Relaxed structures from a DFT study of In on Zr's site in ZrO2 (P21/c)

They can include metastable forms and reference structures, such as a clean host or a free molecule. Learned potentials proposed many of the starting structures, and made any amorphous part.

A periodic cell (InO96Zr47, charge -1), relaxed in HSE06:
144
Lattice="-4.2653 -10.3944 -5.2491 4.2653 -10.3944 5.2491 -11.1837 5.1972 5.2491" pbc="T T T"
Zr -3.368 -10.188 -3.726
O -4.94 -9.065 -2.732
O -4.487 -11.725 -2.48
O -4.479 -6.54 -2.505
O -2.607 -14.693 -1.834
O -7.763 -9.499 -1.828
O -2.606 -9.504 -1.828
O -2.617 -4.324 -1.829
Zr -6.053 -10.615 -1.518
Zr -6.042 -5.413 -1.528
Zr -3.813 -13.214 -1.097
Zr -8.957 -8.013 -1.096
Zr -3.809 -8.022 -1.099
O -2.101 -17.291 -0.784
O -7.255 -12.099 -0.786
O -2.108 -12.097 -0.787
O -12.389 -6.907 -0.793
O -7.246 -6.902 -0.792
O -2.1 -6.909 -0.793
O -0.204 -19.511 -0.085
O -5.383 -14.323 -0.12
O -0.236 -14.329 -0.122
O -10.524 -9.132 -0.12
O -5.385 -9.13 -0.115
O -0.23 -9.132 -0.124
O -10.523 -3.936 -0.119
O -5.382 -3.931 -0.118
O -0.227 -3.948 -0.117
O -4.928 -11.659 0.132
O -10.065 -6.462 0.124
O -4.919 -6.461 0.118
O -3.053 -13.89 0.793
O -8.2 -8.686 0.797
O -3.06 -8.691 0.793
O -13.332 -3.505 0.794
O -8.201 -3.487 0.798
O -3.055 -3.5 0.805
Zr -1.335 -17.984 1.096
Zr -6.498 -12.778 1.103
Zr -1.342 -12.777 1.101
Zr -11.643 -7.58 1.096
Zr -6.49 -7.575 1.098
Zr -1.347 -7.577 1.101
Zr -11.641 -2.381 1.101
Zr -6.489 -2.377 1.098
Zr -1.338 -2.367 1.094
Zr -4.248 -15.374 1.53
Zr 0.899 -15.374 1.526
Zr -9.403 -10.177 1.53
Zr -4.255 -10.177 1.531
Zr 0.896 -10.174 1.522
Zr -9.4 -4.979 1.528
Zr -4.254 -4.975 1.523
Zr 0.9 -4.974 1.523
Zr -4.249 0.222 1.526
O -2.541 -16.485 1.836
O -7.692 -11.287 1.835
O -2.552 -11.296 1.836
O -12.829 -6.094 1.84
O -7.685 -6.082 1.824
O -2.546 -6.092 1.834
O -7.692 -0.887 1.829
O -2.548 -0.891 1.846
O -5.816 -14.256 2.506
O -0.672 -14.262 2.499
O -10.969 -9.054 2.505
O -5.826 -9.06 2.506
O -0.718 -9.058 2.493
O -10.967 -3.862 2.506
O -5.823 -3.862 2.504
O -0.669 -3.865 2.508
O -5.822 1.338 2.504
O -5.358 -16.927 2.75
O -0.224 -11.732 2.742
O -10.503 -6.53 2.746
O -5.363 -6.535 2.742
O -0.217 -6.53 2.745
O -10.511 -1.333 2.748
O -5.368 -1.334 2.747
O -10.509 -11.709 2.754
O -5.368 -11.73 2.753
O -8.628 -14.695 3.418
O -3.491 -14.698 3.422
O -8.643 -9.506 3.416
O -3.502 -9.507 3.421
O 1.578 -9.474 3.393
O -8.643 -4.309 3.419
O -3.497 -4.306 3.42
O -8.647 0.903 3.414
Zr -6.934 -15.813 3.724
Zr -12.084 -10.616 3.728
Zr -6.935 -10.615 3.73
Zr -1.781 -10.611 3.721
Zr -12.082 -5.421 3.724
Zr -6.933 -5.421 3.723
Zr -1.786 -5.414 3.723
Zr -12.083 -0.221 3.726
Zr -6.943 -0.212 3.72
Zr 0.452 -8.017 4.145
Zr -9.844 -13.222 4.155
Zr -4.691 -13.211 4.155
Zr 0.485 -13.199 4.159
Zr -9.841 -8.017 4.151
Zr -4.698 -8.016 4.153
Zr -9.841 -2.818 4.153
Zr -4.697 -2.82 4.155
Zr -9.867 2.406 4.151
O -8.121 -6.924 4.431
O -8.131 -12.099 4.462
O -2.985 -12.099 4.459
O 2.169 -12.145 4.484
O -2.985 -6.906 4.453
O -8.134 -1.701 4.45
O -6.26 -9.137 5.13
O -1.121 -9.128 5.131
O -6.266 -3.936 5.123
O -10.952 -11.657 5.373
O -5.802 -11.66 5.375
O -0.658 -11.653 5.372
O -10.965 -6.47 5.362
O -5.804 -6.46 5.359
O -0.668 -6.449 5.377
O -10.955 -1.27 5.372
O -5.807 -1.264 5.373
O -10.897 3.881 5.44
O -9.086 -8.702 6.035
O -3.937 -8.685 6.042
O 1.21 -8.685 6.047
O -9.084 -3.483 6.034
O -3.936 -3.493 6.04
O -9.07 1.69 6.038
Zr -2.228 -7.573 6.348
Zr -7.384 -7.561 6.357
Zr -7.374 -2.376 6.352
Zr -5.14 -10.167 6.782
Zr -5.147 -4.986 6.785
O -8.604 -6.103 7.009
O -8.575 -11.294 7.084
O -3.415 -6.083 7.078
O -8.577 -0.896 7.088
O -6.669 -3.815 7.738
O -6.719 -9.061 7.757
O -6.207 -6.54 7.969
In -7.836 -5.369 8.957

A periodic cell (InO96Zr47, charge -1), relaxed in DD-r2SCAN (20.6% exact exchange):
144
Lattice="-4.2734 -10.3983 -5.2344 4.2734 -10.3983 5.2344 -11.1317 5.1992 5.2344" pbc="T T T"
Zr -3.374 -10.195 -3.718
O -4.944 -9.066 -2.719
O -4.475 -11.731 -2.483
O -4.467 -6.545 -2.505
O -2.624 -14.724 -1.808
O -7.765 -9.529 -1.802
O -2.623 -9.532 -1.803
O -2.634 -4.351 -1.803
Zr -6.039 -10.614 -1.515
Zr -6.028 -5.41 -1.525
Zr -3.807 -13.213 -1.096
Zr -8.936 -8.011 -1.094
Zr -3.803 -8.019 -1.097
O -2.078 -17.324 -0.805
O -7.218 -12.129 -0.807
O -2.085 -12.127 -0.808
O -12.338 -6.934 -0.813
O -7.21 -6.93 -0.812
O -2.078 -6.937 -0.813
O -0.212 -19.522 -0.081
O -5.375 -14.331 -0.115
O -0.241 -14.337 -0.116
O -10.501 -9.138 -0.115
O -5.376 -9.136 -0.11
O -0.236 -9.138 -0.118
O -0.233 -3.951 -0.111
O -10.5 -3.939 -0.114
O -5.373 -3.935 -0.113
O -4.905 -11.661 0.123
O -10.028 -6.462 0.116
O -4.896 -6.461 0.111
O -3.058 -13.869 0.811
O -8.191 -8.664 0.815
O -3.065 -8.668 0.812
O -13.309 -3.48 0.812
O -8.192 -3.464 0.816
O -3.06 -3.473 0.823
Zr -1.325 -17.996 1.092
Zr -6.473 -12.788 1.098
Zr -1.331 -12.786 1.097
Zr -11.604 -7.587 1.092
Zr -6.465 -7.583 1.094
Zr -1.335 -7.585 1.096
Zr -11.601 -2.387 1.096
Zr -6.464 -2.383 1.094
Zr -1.327 -2.371 1.087
Zr -4.23 -15.385 1.523
Zr 0.902 -15.385 1.521
Zr -9.37 -10.186 1.525
Zr -4.237 -10.186 1.526
Zr 0.902 -10.183 1.519
Zr -9.368 -4.986 1.522
Zr -4.236 -4.981 1.518
Zr 0.903 -4.981 1.518
Zr -4.232 0.217 1.52
O -2.507 -16.465 1.808
O -7.643 -11.266 1.807
O -2.519 -11.274 1.808
O -12.767 -6.071 1.812
O -7.638 -6.059 1.797
O -2.512 -6.069 1.806
O -7.644 -0.863 1.802
O -2.514 -0.866 1.818
O -5.796 -14.26 2.504
O -0.666 -14.265 2.497
O -10.934 -9.056 2.504
O -5.806 -9.061 2.504
O -0.71 -9.059 2.492
O -10.932 -3.861 2.504
O -5.803 -3.861 2.503
O -0.664 -3.863 2.505
O -5.802 1.341 2.503
O -5.324 -16.935 2.734
O -10.46 -11.717 2.738
O -5.333 -11.737 2.737
O -0.205 -11.738 2.726
O -10.455 -6.535 2.731
O -5.329 -6.539 2.727
O -0.197 -6.535 2.729
O -10.462 -1.336 2.733
O -5.333 -1.337 2.732
O -8.608 -14.725 3.429
O -3.484 -14.728 3.433
O -8.623 -9.535 3.428
O -3.495 -9.535 3.432
O 1.573 -9.508 3.407
O -8.622 -4.336 3.431
O -3.491 -4.333 3.431
O -8.625 0.878 3.425
Zr -6.898 -15.814 3.712
Zr -12.033 -10.615 3.716
Zr -6.899 -10.614 3.719
Zr -1.759 -10.61 3.71
Zr -12.032 -5.418 3.713
Zr -6.897 -5.418 3.713
Zr -1.763 -5.412 3.711
Zr -12.032 -0.215 3.715
Zr -6.906 -0.208 3.71
Zr -9.802 -13.223 4.142
Zr -4.662 -13.211 4.142
Zr 0.5 -13.198 4.145
Zr -9.797 -8.015 4.139
Zr -4.668 -8.014 4.14
Zr 0.468 -8.018 4.132
Zr -9.797 -2.814 4.141
Zr -4.668 -2.816 4.142
Zr -9.822 2.411 4.137
O 2.202 -12.172 4.443
O -8.072 -12.129 4.427
O -2.94 -12.128 4.424
O -8.061 -6.952 4.397
O -2.94 -6.933 4.418
O -8.074 -1.728 4.416
O -6.229 -9.142 5.121
O -1.104 -9.134 5.122
O -6.235 -3.939 5.115
O -0.627 -11.656 5.349
O -10.904 -6.469 5.34
O -5.758 -6.46 5.338
O -10.895 -1.268 5.349
O -10.892 -11.659 5.35
O -5.757 -11.662 5.352
O -0.636 -6.449 5.353
O -5.761 -1.262 5.351
O -10.841 3.891 5.41
O -9.054 -8.678 6.04
O -3.919 -8.663 6.045
O -9.054 -3.457 6.039
O -3.919 -3.469 6.044
O -9.038 1.716 6.042
O 1.212 -8.663 6.051
Zr -7.335 -7.569 6.34
Zr -2.194 -7.58 6.329
Zr -7.326 -2.383 6.334
Zr -5.099 -10.176 6.761
Zr -5.108 -4.993 6.766
O -8.504 -11.272 7.041
O -8.527 -6.076 6.968
O -3.361 -6.061 7.037
O -8.506 -0.871 7.045
O -6.675 -9.063 7.741
O -6.631 -3.819 7.725
O -6.153 -6.545 7.942
In -7.774 -5.369 8.931

A periodic cell (InO96Zr47, charge -1), relaxed in r2SCAN:
144
Lattice="-4.2817 -10.4501 -5.2588 4.2817 -10.4501 5.2588 -11.1779 5.2251 5.2588" pbc="T T T"
Zr -3.383 -10.241 -3.736
O -4.961 -9.11 -2.733
O -4.484 -11.791 -2.494
O -4.477 -6.578 -2.516
O -2.631 -14.801 -1.811
O -7.79 -9.579 -1.806
O -2.63 -9.583 -1.806
O -2.642 -4.378 -1.806
Zr -6.056 -10.671 -1.521
Zr -6.046 -5.441 -1.529
Zr -3.821 -13.284 -1.103
Zr -8.968 -8.056 -1.101
Zr -3.817 -8.064 -1.105
O -2.084 -17.413 -0.814
O -7.243 -12.193 -0.815
O -2.092 -12.191 -0.817
O -12.381 -6.972 -0.822
O -7.234 -6.967 -0.82
O -2.084 -6.975 -0.822
O -0.214 -19.617 -0.081
O -5.397 -14.403 -0.117
O -0.246 -14.409 -0.118
O -10.542 -9.184 -0.116
O -5.399 -9.182 -0.111
O -0.241 -9.184 -0.12
O -10.541 -3.96 -0.115
O -5.396 -3.956 -0.114
O -0.237 -3.971 -0.113
O -4.919 -11.718 0.124
O -10.06 -6.493 0.117
O -4.91 -6.493 0.112
O -3.07 -13.935 0.819
O -8.221 -8.704 0.824
O -3.077 -8.708 0.82
O -13.356 -3.493 0.822
O -8.222 -3.478 0.825
O -3.074 -3.487 0.832
Zr -1.329 -18.081 1.099
Zr -6.495 -12.847 1.106
Zr -1.336 -12.846 1.104
Zr -11.644 -7.62 1.099
Zr -6.488 -7.616 1.102
Zr -1.34 -7.618 1.103
Zr -11.641 -2.393 1.104
Zr -6.486 -2.391 1.101
Zr -1.332 -2.379 1.094
Zr -4.249 -15.457 1.529
Zr 0.901 -15.457 1.526
Zr -9.407 -10.232 1.53
Zr -4.256 -10.232 1.53
Zr 0.899 -10.229 1.523
Zr -9.405 -5.006 1.527
Zr -4.255 -5.002 1.523
Zr 0.902 -5.001 1.523
Zr -4.251 0.223 1.525
O -2.519 -16.544 1.811
O -7.673 -11.319 1.81
O -2.53 -11.327 1.811
O -12.814 -6.098 1.815
O -7.667 -6.087 1.801
O -2.523 -6.096 1.81
O -7.673 -0.864 1.806
O -2.525 -0.867 1.821
O -5.824 -14.33 2.515
O -0.675 -14.335 2.508
O -10.98 -9.101 2.514
O -5.833 -9.105 2.515
O -0.719 -9.103 2.502
O -10.977 -3.88 2.515
O -5.831 -3.88 2.514
O -0.673 -3.882 2.515
O -5.829 1.348 2.513
O -5.343 -17.021 2.748
O -0.206 -11.798 2.74
O -10.493 -6.569 2.745
O -5.348 -6.573 2.741
O -0.198 -6.568 2.743
O -10.499 -1.343 2.747
O -5.352 -1.344 2.746
O -10.497 -11.777 2.752
O -5.352 -11.796 2.751
O -8.644 -14.802 3.449
O -8.658 -9.586 3.448
O 1.571 -9.56 3.427
O -8.66 0.879 3.446
O -3.502 -14.805 3.453
O -3.511 -9.586 3.452
O -8.657 -4.36 3.452
O -3.508 -4.357 3.452
Zr -6.925 -15.897 3.732
Zr -12.078 -10.673 3.736
Zr -6.926 -10.671 3.738
Zr -1.768 -10.667 3.729
Zr -12.077 -5.449 3.732
Zr -6.924 -5.449 3.732
Zr -1.773 -5.443 3.731
Zr -12.078 -0.221 3.734
Zr -6.933 -0.214 3.729
Zr 0.461 -8.062 4.149
Zr -9.843 -13.292 4.16
Zr -4.686 -13.281 4.159
Zr 0.494 -13.269 4.163
Zr -9.839 -8.059 4.156
Zr -4.692 -8.058 4.157
Zr -9.839 -2.832 4.158
Zr -4.692 -2.835 4.159
Zr -9.865 2.418 4.154
O -8.105 -12.192 4.443
O -2.956 -12.192 4.44
O -8.096 -6.989 4.414
O -2.956 -6.97 4.434
O -8.108 -1.74 4.431
O 2.203 -12.24 4.461
O -6.261 -9.188 5.144
O -1.119 -9.18 5.145
O -6.267 -3.96 5.138
O -10.933 -11.715 5.377
O -5.78 -11.719 5.378
O -0.633 -11.713 5.376
O -10.946 -6.501 5.366
O -5.781 -6.492 5.363
O -0.642 -6.481 5.38
O -10.937 -1.273 5.375
O -5.785 -1.268 5.376
O -10.884 3.913 5.434
O -9.095 -8.719 6.072
O -3.941 -8.703 6.078
O 1.209 -8.703 6.084
O -9.094 -3.472 6.071
O -3.941 -3.483 6.077
O -9.079 1.729 6.076
Zr -7.367 -7.603 6.37
Zr -2.208 -7.614 6.361
Zr -7.359 -2.39 6.365
Zr -5.127 -10.222 6.79
Zr -5.136 -5.013 6.794
O -8.568 -6.104 6.997
O -8.543 -11.325 7.069
O -3.382 -6.088 7.065
O -8.545 -0.872 7.073
O -6.712 -9.107 7.776
O -6.668 -3.837 7.76
O -6.18 -6.579 7.978
In -7.811 -5.399 8.974
